Relaxed structures from a DFT study of interstitial F in Si (Fd-3m)

They can include metastable forms and reference structures, such as a clean host or a free molecule. Learned potentials proposed many of the starting structures, and made any amorphous part.

A periodic cell (FSi256, charge -1), relaxed in DD-r2SCAN (8.5% exact exchange):
257
Lattice="-10.8755 10.8755 10.8755 10.8755 -10.8755 10.8755 10.8755 10.8755 -10.8755" pbc="T T T"
Si 9.529 9.53 -9.502
Si 5.438 5.438 -5.437
Si 10.876 5.434 -5.43
Si 8.161 8.162 -5.443
Si 5.434 10.876 -5.43
Si 4.079 4.08 -4.078
Si 9.517 4.076 -4.075
Si 14.954 4.079 -4.077
Si 6.801 6.802 -4.083
Si 12.242 6.798 -4.079
Si 4.075 9.518 -4.075
Si 9.515 9.515 -4.061
Si 6.797 12.243 -4.079
Si 4.078 14.955 -4.077
Si 10.875 2.717 -2.716
Si 16.313 2.719 -2.718
Si 8.156 5.438 -2.719
Si 13.592 5.436 -2.717
Si 10.876 8.149 -2.715
Si 5.438 8.156 -2.719
Si 2.716 10.875 -2.716
Si 8.149 10.876 -2.715
Si 5.436 13.592 -2.717
Si 2.719 16.314 -2.718
Si 4.077 1.367 -1.358
Si 9.516 1.358 -1.358
Si 1.367 4.077 -1.358
Si 6.796 4.08 -1.36
Si 12.235 4.076 -1.357
Si 4.079 6.797 -1.36
Si 9.517 6.794 -1.356
Si 1.358 9.516 -1.358
Si 6.793 9.518 -1.356
Si 4.075 12.236 -1.357
Si 10.875 0 0.002
Si 2.71 2.711 0.008
Si 8.156 2.719 0
Si 13.594 2.718 0.001
Si 5.439 5.439 0.002
Si 10.875 5.435 0.003
Si 2.719 8.156 0
Si 8.157 8.158 0
Si -0.001 10.875 0.002
Si 5.434 10.875 0.003
Si 2.717 13.595 0.001
Si 4.094 -1.36 1.359
Si 9.514 -1.358 1.361
Si 14.954 -1.361 1.359
Si 1.345 1.346 1.374
Si 6.795 1.361 1.359
Si 12.235 1.358 1.361
Si 17.655 1.36 1.359
Si -1.361 4.095 1.359
Si 4.077 4.077 1.352
Si 9.516 4.077 1.361
Si 14.95 4.082 1.361
Si 1.36 6.796 1.359
Si 6.799 6.8 1.359
Si 12.233 6.798 1.36
Si -1.359 9.515 1.361
Si 4.076 9.516 1.361
Si 9.516 9.517 1.359
Si 1.358 12.236 1.361
Si 6.798 12.234 1.36
Si 4.081 14.951 1.361
Si 1.36 17.656 1.359
Si 10.875 -2.717 2.719
F -0.001 0 2.719
Si 2.754 0 2.719
Si 8.154 0 2.719
Si 13.596 0 2.719
Si 18.996 0 2.719
Si 5.44 2.726 2.718
Si 10.875 2.717 2.719
Si 16.309 2.726 2.72
Si -0.001 2.754 2.719
Si 2.726 5.441 2.718
Si 8.158 5.44 2.719
Si 13.591 5.44 2.719
Si -0.001 8.154 2.719
Si 5.44 8.159 2.719
Si 10.875 8.158 2.719
Si -2.718 10.875 2.719
Si 2.717 10.875 2.719
Si 8.158 10.875 2.719
Si -0.001 13.597 2.719
Si 5.44 13.592 2.719
Si 2.726 16.31 2.72
Si -0.001 18.997 2.719
Si 4.077 -4.078 4.086
Si 9.516 -4.077 4.077
Si 6.795 -1.361 4.08
Si 12.235 -1.358 4.078
Si 17.655 -1.36 4.079
Si 1.345 -1.346 4.065
Si -1.346 1.346 4.065
Si 4.094 1.36 4.08
Si 9.514 1.358 4.078
Si 14.954 1.361 4.08
Si -4.078 4.077 4.086
Si 1.36 4.095 4.079
Si 6.799 4.082 4.077
Si 12.234 4.077 4.077
Si -1.361 6.796 4.08
Si 4.081 6.8 4.077
Si 9.517 6.798 4.078
Si -4.078 9.516 4.077
Si 1.358 9.515 4.078
Si 6.798 9.517 4.079
Si -1.359 12.236 4.078
Si 4.076 12.235 4.077
Si 1.36 14.955 4.08
Si -1.361 17.656 4.079
Si 10.875 -5.435 5.436
Si 2.71 -2.711 5.43
Si 8.156 -2.719 5.438
Si 13.594 -2.718 5.437
Si 5.44 -0.001 5.445
Si 10.875 0 5.436
Si -2.712 2.711 5.43
Si 2.713 2.714 5.433
Si 8.155 2.718 5.437
Si 13.594 2.719 5.438
Si -0.002 5.441 5.445
Si 5.436 5.437 5.438
Si 10.875 5.435 5.436
Si -2.72 8.156 5.438
Si 2.717 8.156 5.437
Si 8.156 8.156 5.439
Si -5.436 10.875 5.436
Si -0.001 10.875 5.436
Si 5.434 10.876 5.436
Si -2.718 13.595 5.437
Si 2.719 13.595 5.438
Si -0.001 0 5.473
Si 9.517 -6.794 6.795
Si 6.796 -4.08 6.799
Si 12.235 -4.076 6.795
Si 4.077 -1.367 6.797
Si 9.516 -1.358 6.796
Si 1.36 1.36 6.814
Si 6.799 1.358 6.801
Si 12.234 1.358 6.796
Si -1.368 4.077 6.797
Si 4.073 4.074 6.793
Si 9.514 4.076 6.795
Si -4.08 6.797 6.799
Si 1.357 6.8 6.801
Si 6.795 6.796 6.798
Si 12.233 6.794 6.795
Si -6.794 9.518 6.795
Si -1.359 9.516 6.796
Si 4.075 9.515 6.795
Si 9.514 9.515 6.799
Si -4.077 12.236 6.795
Si 1.358 12.235 6.796
Si 6.793 12.233 6.795
Si 10.876 -8.149 8.154
Si 8.156 -5.438 8.158
Si 13.592 -5.436 8.155
Si 5.439 -2.717 8.158
Si 10.875 -2.717 8.154
Si 2.726 -0.001 8.16
Si 8.158 0 8.16
Si -0.002 2.726 8.16
Si 5.436 2.719 8.156
Si 10.875 2.716 8.154
Si -2.717 5.439 8.158
Si 2.719 5.437 8.156
Si 8.158 5.436 8.155
Si 10.874 8.149 8.154
Si -5.439 8.156 8.158
Si -0.001 8.159 8.16
Si 5.436 8.159 8.155
Si -8.15 10.876 8.154
Si -2.717 10.875 8.154
Si 2.716 10.876 8.154
Si 8.149 10.875 8.154
Si -5.437 13.592 8.155
Si 6.801 -6.802 9.521
Si 4.079 -4.08 9.516
Si 9.517 -4.076 9.513
Si 1.36 -1.361 9.515
Si 6.799 -1.361 9.519
Si -1.361 1.361 9.515
Si 4.081 1.358 9.519
Si 9.517 1.359 9.518
Si -4.08 4.08 9.516
Si 1.357 4.082 9.519
Si 6.795 4.079 9.515
Si 12.233 4.076 9.513
Si -6.802 6.802 9.521
Si -1.361 6.8 9.519
Si 4.078 6.796 9.515
Si 9.508 6.798 9.517
Si -4.076 9.518 9.513
Si 1.359 9.517 9.518
Si 6.797 9.508 9.517
Si 4.075 12.233 9.513
Si 8.161 -8.162 10.881
Si 5.438 -5.438 10.875
Si 10.876 -5.434 10.868
Si 2.719 -2.719 10.875
Si 8.157 -2.72 10.877
Si -0.001 0 10.874
Si 5.44 0 10.878
Si -2.72 2.719 10.875
Si 2.717 2.718 10.875
Si 8.156 2.719 10.875
Si -5.439 5.438 10.875
Si -0.001 5.44 10.878
Si 5.436 5.436 10.878
Si 10.874 5.434 10.868
Si -8.162 8.162 10.881
Si -2.72 8.158 10.877
Si 2.719 8.156 10.875
Si 8.164 8.165 10.884
Si -5.435 10.876 10.868
Si 5.434 10.875 10.868
Si 6.793 -4.076 12.237
Si 4.076 -1.358 12.235
Si 1.358 1.358 12.234
Si 6.798 1.359 12.236
Si -1.359 4.077 12.235
Si 4.075 4.076 12.234
Si 9.514 4.08 12.234
Si -4.076 6.794 12.237
Si 1.359 6.798 12.236
Si 6.797 6.798 12.227
Si 8.149 -5.434 13.596
Si 5.434 -2.717 13.595
Si 2.717 0 13.595
Si -0.001 2.717 13.595
Si 5.434 2.717 13.595
Si -2.717 5.435 13.595
Si 2.716 5.435 13.595
Si 8.149 5.434 13.594
Si -5.435 8.149 13.596
Si 5.434 8.149 13.594
Si 4.075 -4.076 14.955
Si 1.358 -1.358 14.955
Si -1.359 1.358 14.955
Si 4.076 1.358 14.954
Si -4.077 4.076 14.955
Si 1.358 4.077 14.954
Si 6.793 4.076 14.953
Si 4.075 6.794 14.953
Si 5.436 -5.436 16.311
Si 2.717 -2.718 16.314
Si -0.001 0 16.316
Si -2.718 2.718 16.314
Si 2.719 2.719 16.314
Si -5.437 5.436 16.311
Si 1.36 1.361 17.674
Si 1.36 -1.36 20.375
Si -1.361 1.36 20.375
Si -0.001 0 21.716

A periodic cell (FSi256, charge +1), relaxed in r2SCAN:
257
Lattice="-10.8885 10.8885 10.8885 10.8885 -10.8885 10.8885 10.8885 10.8885 -10.8885" pbc="T T T"
Si 9.541 9.534 -9.529
Si 8.164 10.882 -8.152
Si 9.541 6.803 -6.798
Si 8.164 8.181 -5.451
Si 5.446 5.447 -5.445
Si 4.085 4.085 -4.083
Si 14.971 4.081 -4.082
Si 6.81 6.807 -4.084
Si 12.242 6.803 -4.097
Si 6.773 12.263 -4.069
Si 9.424 9.534 -3.981
Si 5.445 2.725 -2.723
Si 10.89 2.722 -2.721
Si 16.333 2.721 -2.719
Si 2.722 5.442 -2.72
Si 8.168 5.445 -2.724
Si 13.609 5.449 -2.724
Si 5.441 8.165 -2.722
Si 10.895 8.181 -2.72
Si 5.422 13.622 -2.71
Si 8.092 10.921 -2.648
Si 4.083 1.362 -1.363
Si 9.528 1.362 -1.361
Si 14.973 1.361 -1.359
Si 1.36 4.081 -1.359
Si 6.805 4.085 -1.361
Si 12.248 4.085 -1.363
Si 4.081 6.802 -1.36
Si 9.528 6.807 -1.366
Si 1.358 9.525 -1.36
Si 4.073 12.243 -1.358
Si 6.764 9.521 -1.32
Si 10.89 0.002 -0.001
Si 16.334 -0.001 0.003
Si 2.72 2.72 0.006
Si 8.167 2.725 -0.001
Si 13.61 2.724 -0.002
Si 0 5.442 0.003
Si 5.443 5.443 0.001
Si 10.889 5.447 -0.002
Si 2.72 8.166 0
Si 8.165 8.165 0.003
Si 5.419 10.891 0.025
Si 2.715 13.601 -0.003
Si 4.094 14.95 1.35
Si 1.393 17.62 1.287
Si 9.531 -1.357 1.362
Si 14.971 -1.359 1.361
Si 1.354 1.346 1.359
Si 6.807 1.362 1.361
Si 12.249 1.364 1.36
Si 17.698 1.36 1.363
Si -1.36 4.078 1.363
Si 4.08 4.083 1.364
Si 9.527 4.086 1.359
Si 14.97 4.084 1.358
Si 1.359 6.806 1.361
Si 6.804 6.802 1.363
Si 12.247 6.805 1.362
Si 4.068 9.524 1.376
Si 9.525 9.524 1.366
Si 1.356 12.245 1.362
Si 6.802 12.243 1.371
Si -1.363 14.969 1.361
Si 2.825 -0.007 2.619
Si 0.006 18.952 2.62
Si 10.888 -2.714 2.73
Si 16.327 -2.723 2.721
Si 8.17 0.003 2.72
Si 13.608 0.001 2.72
Si 0.006 2.724 2.737
Si 5.438 2.72 2.724
Si 10.888 2.724 2.72
Si 16.329 2.723 2.721
Si -2.723 5.447 2.721
Si 2.722 5.449 2.721
Si 8.164 5.442 2.722
Si 13.608 5.444 2.722
Si -0.001 8.168 2.72
Si 5.444 8.166 2.724
Si 10.887 8.164 2.724
Si 2.714 10.888 2.73
Si 8.167 10.884 2.727
Si -0.004 13.606 2.72
Si 5.447 13.601 2.729
Si -2.721 16.338 2.724
Si 2.735 16.301 2.709
Si 1.688 -1.689 3.756
Si 9.531 -4.082 4.088
Si 14.971 -4.084 4.085
Si 6.816 -1.365 4.079
Si 12.25 -1.358 4.086
Si 17.679 -1.357 4.087
Si 4.085 1.346 4.09
Si 9.528 1.363 4.083
Si 14.967 1.363 4.08
Si -1.465 1.464 4.09
Si 1.357 4.097 4.087
Si 6.802 4.081 4.084
Si 12.246 4.084 4.081
Si -1.364 6.81 4.08
Si 4.083 6.806 4.085
Si 9.524 6.804 4.083
Si 1.358 9.526 4.086
Si 6.804 9.525 4.086
Si -1.364 12.248 4.083
Si 4.082 12.245 4.088
Si -4.081 14.974 4.084
Si 1.365 14.96 4.079
F 0.68 -0.68 4.763
Si 10.89 -5.445 5.447
Si 2.824 -2.825 5.438
Si 8.17 -2.724 5.448
Si 13.608 -2.724 5.445
Si 5.458 -0.004 5.441
Si 10.887 -0.003 5.442
Si 16.321 0.004 5.449
Si 2.707 2.724 5.438
Si 8.166 2.723 5.443
Si 13.605 2.721 5.44
Si 5.441 5.442 5.444
Si 10.885 5.443 5.442
Si -0.005 5.456 5.449
Si -2.722 8.171 5.44
Si 2.724 8.168 5.445
Si 8.164 8.164 5.445
Si -5.444 10.891 5.442
Si 0.002 10.89 5.442
Si 5.444 10.886 5.447
Si -2.723 13.61 5.443
Si 2.724 13.606 5.448
Si 0.003 16.319 5.441
Si -2.797 2.797 5.477
Si -0.329 0.328 5.772
Si 9.528 -6.805 6.806
Si 6.807 -4.083 6.807
Si 12.249 -4.085 6.808
Si 4.085 -1.354 6.791
Si 9.528 -1.362 6.808
Si 14.967 -1.364 6.808
Si 6.809 1.362 6.806
Si 12.249 1.353 6.798
Si -1.375 4.115 6.819
Si 4.081 4.078 6.804
Si 9.526 4.083 6.804
Si 14.961 4.086 6.799
Si -4.087 6.815 6.799
Si 1.364 6.81 6.808
Si 6.802 6.803 6.806
Si 12.245 6.806 6.801
Si -1.354 9.528 6.798
Si 4.084 9.527 6.808
Si 9.525 9.527 6.804
Si 1.361 12.248 6.808
Si 6.805 12.248 6.806
Si -4.084 12.25 6.804
Si -1.363 14.967 6.807
Si 1.353 1.464 6.909
Si 10.89 -8.166 8.166
Si 8.167 -5.445 8.17
Si 5.438 -2.721 8.165
Si 10.888 -2.725 8.168
Si 2.707 -0.007 8.169
Si 8.166 -0.002 8.167
Si 13.605 -0.004 8.166
Si 5.443 2.72 8.164
Si 10.884 2.707 8.152
Si -0.033 2.797 8.241
Si 2.723 5.447 8.167
Si 8.163 5.443 8.165
Si 13.604 5.441 8.157
Si -2.734 5.466 8.178
Si -5.442 8.173 8.157
Si 0.004 8.171 8.166
Si 5.446 8.166 8.169
Si 10.885 8.164 8.162
Si -2.708 10.892 8.152
Si 2.724 10.889 8.168
Si 8.165 10.887 8.166
Si 6.805 -6.806 9.529
Si 4.08 -4.081 9.527
Si 9.527 -4.085 9.53
Si 1.357 -1.357 9.542
Si 6.802 -1.36 9.525
Si 4.081 1.36 9.522
Si 9.526 1.36 9.528
Si -4.085 4.085 9.529
Si 6.803 4.083 9.527
Si 12.251 4.058 9.503
Si -6.794 6.794 9.506
Si -1.355 6.815 9.531
Si 4.086 6.807 9.529
Si 9.526 6.805 9.525
Si -4.058 9.525 9.502
Si 1.363 9.53 9.528
Si 6.807 9.528 9.53
Si -1.375 1.375 9.56
Si 1.367 4.125 9.569
Si 10.882 5.403 10.848
Si -5.403 10.895 10.847
Si 8.168 -8.169 10.889
Si 5.443 -5.444 10.887
Si 2.723 -2.723 10.893
Si 8.164 -2.722 10.886
Si -0.005 0.004 10.9
Si 5.441 -0.001 10.886
Si 10.885 -0.002 10.888
Si -2.734 2.734 10.91
Si 2.723 2.723 10.891
Si 8.163 2.721 10.888
Si -5.443 5.443 10.887
Si 5.445 5.445 10.889
Si -0.003 5.47 10.914
Si -8.153 8.153 10.857
Si -2.713 8.173 10.886
Si 2.722 8.168 10.889
Si 8.168 8.168 10.894
Si 6.804 -4.082 12.247
Si 9.524 -1.361 12.248
Si 6.802 1.361 12.248
Si -4.062 6.794 12.238
Si -6.731 9.495 12.175
Si 4.083 -1.359 12.25
Si 1.364 1.363 12.254
Si -1.355 4.086 12.259
Si 4.086 4.084 12.251
Si 1.364 6.82 12.265
Si 6.805 6.808 12.252
Si 5.444 -2.721 13.61
Si 2.724 0.001 13.612
Si 8.164 0 13.608
Si 0.004 2.721 13.615
Si 5.446 2.724 13.611
Si -2.713 5.441 13.617
Si 2.722 5.444 13.612
Si -5.413 8.153 13.597
Si -6.732 6.731 14.939
Si 6.764 -6.764 14.966
Si 4.068 -4.068 14.968
Si 1.358 -1.358 14.971
Si 6.804 -1.359 14.969
Si -1.354 1.353 14.972
Si 4.084 1.364 14.972
Si -4.059 4.058 14.97
Si 1.363 4.084 14.974
Si 5.418 -5.419 16.335
Si 2.714 -2.714 16.333
Si 0.002 -0.003 16.334
Si -2.708 2.707 16.337
Si 2.724 2.724 16.333
Si -5.404 5.403 16.339
Si 4.082 -1.357 17.689
Si 1.361 1.363 17.692
Si 2.724 0.003 19.051
Si 1.365 -1.365 20.405
Si -1.363 1.362 20.411
Si 0.003 -0.004 21.763

A periodic cell (FSi256, charge -1), relaxed in r2SCAN:
257
Lattice="-10.8885 10.8885 10.8885 10.8885 -10.8885 10.8885 10.8885 10.8885 -10.8885" pbc="T T T"
Si 9.54 9.54 -9.514
Si 5.444 5.445 -5.444
Si 10.889 5.441 -5.437
Si 8.171 8.172 -5.449
Si 5.44 10.889 -5.437
Si 4.084 4.084 -4.083
Si 9.528 4.08 -4.08
Si 14.972 4.083 -4.082
Si 6.809 6.81 -4.088
Si 12.257 6.806 -4.083
Si 4.08 9.529 -4.08
Si 9.526 9.526 -4.066
Si 6.805 12.257 -4.083
Si 4.083 14.973 -4.082
Si 10.888 2.72 -2.719
Si 16.333 2.722 -2.721
Si 8.165 5.445 -2.723
Si 13.608 5.442 -2.72
Si 5.444 8.166 -2.723
Si 10.889 8.159 -2.718
Si 2.719 10.888 -2.719
Si 8.158 10.889 -2.719
Si 5.442 13.609 -2.72
Si 2.722 16.333 -2.721
Si 4.082 1.369 -1.36
Si 9.527 1.36 -1.359
Si 1.368 4.083 -1.36
Si 6.804 4.084 -1.362
Si 12.25 4.081 -1.358
Si 4.084 6.805 -1.362
Si 9.528 6.802 -1.358
Si 1.359 9.528 -1.359
Si 6.801 9.529 -1.358
Si 4.08 12.251 -1.358
Si 10.888 0 0.002
Si 2.714 2.715 0.008
Si 8.165 2.722 0
Si 13.611 2.721 0.001
Si 5.445 5.446 0.002
Si 10.888 5.441 0.003
Si 2.722 8.166 0
Si 8.167 8.167 0
Si -0.001 10.888 0.002
Si 5.441 10.888 0.003
Si 2.72 13.611 0.001
Si 4.099 -1.362 1.36
Si 9.526 -1.36 1.362
Si 14.972 -1.362 1.36
Si 1.348 1.348 1.374
Si 6.803 1.362 1.36
Si 12.25 1.36 1.362
Si 17.676 1.362 1.36
Si -1.363 4.1 1.36
Si 4.082 4.083 1.353
Si 9.527 4.082 1.363
Si 14.968 4.087 1.363
Si 1.362 6.804 1.36
Si 6.807 6.808 1.36
Si 12.248 6.807 1.361
Si -1.361 9.526 1.362
Si 4.081 9.528 1.363
Si 9.528 9.528 1.36
Si 6.806 12.248 1.361
Si 1.359 12.251 1.362
Si 4.086 14.969 1.363
Si 1.361 17.677 1.36
Si 10.888 -2.72 2.722
F -0.001 0 2.722
Si 2.757 0 2.722
Si 8.164 0 2.722
Si 13.612 0 2.722
Si 19.018 0 2.722
Si 5.447 2.729 2.721
Si 10.888 2.72 2.722
Si 16.329 2.729 2.723
Si -0.001 2.758 2.722
Si 2.729 5.448 2.721
Si 8.168 5.447 2.722
Si 13.608 5.447 2.722
Si -0.001 8.164 2.722
Si 5.446 8.169 2.722
Si 10.888 8.168 2.722
Si -2.721 10.888 2.722
Si 2.72 10.888 2.722
Si 8.167 10.888 2.722
Si -0.001 13.613 2.722
Si 5.446 13.608 2.722
Si 2.729 16.329 2.723
Si -0.001 19.019 2.722
Si 4.082 -4.083 4.091
Si 9.527 -4.082 4.082
Si 6.803 -1.362 4.085
Si 12.25 -1.36 4.082
Si 17.676 -1.362 4.084
Si 1.348 -1.348 4.071
Si -1.349 1.348 4.071
Si 4.099 1.362 4.084
Si 9.526 1.36 4.082
Si 14.972 1.362 4.085
Si -4.083 4.083 4.091
Si 1.361 4.1 4.084
Si 6.807 4.087 4.082
Si 12.249 4.082 4.082
Si -1.363 6.804 4.085
Si 4.086 6.808 4.082
Si 9.528 6.807 4.083
Si -4.082 9.527 4.082
Si 1.359 9.526 4.082
Si 6.806 9.529 4.083
Si 4.081 12.249 4.082
Si -1.361 12.251 4.082
Si 1.362 14.973 4.085
Si -1.363 17.677 4.084
Si 10.888 -5.442 5.442
Si 2.714 -2.715 5.437
Si 8.165 -2.722 5.445
Si 13.611 -2.721 5.443
Si 10.888 0 5.443
Si -2.716 2.715 5.437
Si 2.716 2.717 5.439
Si 8.165 2.721 5.443
Si 13.61 2.722 5.445
Si 5.443 5.443 5.445
Si 10.888 5.441 5.442
Si -2.723 8.166 5.445
Si 2.72 8.166 5.443
Si 8.165 8.166 5.445
Si -5.442 10.888 5.442
Si -0.001 10.888 5.443
Si 5.441 10.889 5.442
Si -2.722 13.611 5.443
Si 2.722 13.611 5.445
Si -0.001 0 5.48
Si 5.447 -0.001 5.452
Si -0.002 5.448 5.452
Si 9.528 -6.802 6.803
Si 6.804 -4.084 6.807
Si 12.25 -4.081 6.803
Si 4.082 -1.369 6.805
Si 9.527 -1.36 6.804
Si 1.361 1.362 6.822
Si 6.807 1.359 6.809
Si 12.249 1.36 6.804
Si -1.37 4.083 6.805
Si 4.078 4.078 6.801
Si 9.526 4.081 6.803
Si -4.085 6.805 6.807
Si 1.359 6.808 6.809
Si 6.803 6.804 6.806
Si 12.247 6.802 6.803
Si -6.802 9.529 6.803
Si -1.36 9.528 6.804
Si 4.08 9.526 6.803
Si 9.526 9.526 6.807
Si 1.359 12.249 6.804
Si 6.801 12.248 6.803
Si -4.081 12.251 6.803
Si 10.889 -8.159 8.163
Si 8.165 -5.445 8.167
Si 13.608 -5.442 8.165
Si 5.445 -2.72 8.168
Si 10.888 -2.72 8.164
Si 2.729 -0.001 8.17
Si 8.168 0 8.169
Si -0.002 2.729 8.17
Si 5.443 2.722 8.166
Si 10.888 2.72 8.164
Si -2.721 5.446 8.168
Si 2.722 5.443 8.166
Si 8.168 5.442 8.165
Si -5.446 8.166 8.167
Si -0.001 8.169 8.169
Si 5.442 8.168 8.165
Si 10.887 8.159 8.163
Si -8.16 10.889 8.163
Si -2.72 10.888 8.164
Si 2.719 10.889 8.164
Si 8.158 10.887 8.163
Si -5.443 13.609 8.165
Si 6.809 -6.81 9.532
Si 4.084 -4.084 9.527
Si 9.528 -4.08 9.524
Si 1.362 -1.362 9.526
Si 6.807 -1.362 9.53
Si -1.363 1.362 9.526
Si 4.086 1.359 9.53
Si 9.528 1.361 9.529
Si -4.085 4.084 9.527
Si 1.359 4.087 9.53
Si 6.803 4.083 9.526
Si 12.247 4.08 9.524
Si -6.811 6.81 9.532
Si -1.363 6.808 9.53
Si 4.083 6.804 9.526
Si 9.519 6.806 9.528
Si -4.081 9.529 9.524
Si 1.36 9.529 9.529
Si 6.805 9.519 9.528
Si 4.08 12.248 9.524
Si 8.171 -8.172 10.894
Si 5.444 -5.445 10.888
Si 10.889 -5.441 10.881
Si 2.722 -2.722 10.888
Si 8.167 -2.723 10.89
Si -0.001 0 10.887
Si 5.446 0 10.891
Si -2.723 2.722 10.888
Si 2.72 2.721 10.888
Si 8.165 2.723 10.888
Si -5.446 5.445 10.888
Si -0.001 5.447 10.891
Si 5.442 5.442 10.891
Si 10.887 5.441 10.881
Si -8.172 8.171 10.894
Si -2.723 8.168 10.89
Si 2.722 8.166 10.888
Si 8.173 8.174 10.896
Si -5.442 10.889 10.881
Si 5.44 10.887 10.881
Si 4.081 -1.36 12.25
Si 1.359 1.36 12.249
Si -1.36 4.082 12.25
Si 4.08 4.081 12.249
Si 9.526 4.084 12.249
Si 6.805 6.806 12.242
Si 6.801 -4.08 12.251
Si 6.806 1.361 12.251
Si -4.081 6.802 12.251
Si 1.36 6.807 12.251
Si 8.158 -5.441 13.612
Si 5.441 -2.72 13.611
Si 2.72 0 13.611
Si -0.001 2.72 13.611
Si 5.441 2.72 13.611
Si -2.72 5.441 13.611
Si 2.719 5.441 13.611
Si 8.158 5.441 13.61
Si -5.442 8.159 13.612
Si 5.44 8.159 13.61
Si 4.08 -4.081 14.973
Si 1.359 -1.36 14.973
Si -1.361 1.36 14.973
Si 4.081 1.36 14.972
Si -4.081 4.081 14.973
Si 1.359 4.082 14.972
Si 6.801 4.08 14.97
Si 4.08 6.802 14.97
Si 5.442 -5.442 16.331
Si 2.72 -2.721 16.334
Si -0.001 0 16.335
Si -2.722 2.721 16.334
Si 2.722 2.722 16.333
Si -5.443 5.442 16.331
Si 1.362 1.362 17.695
Si 1.361 -1.362 20.399
Si -1.363 1.362 20.399
Si -0.001 0 21.741
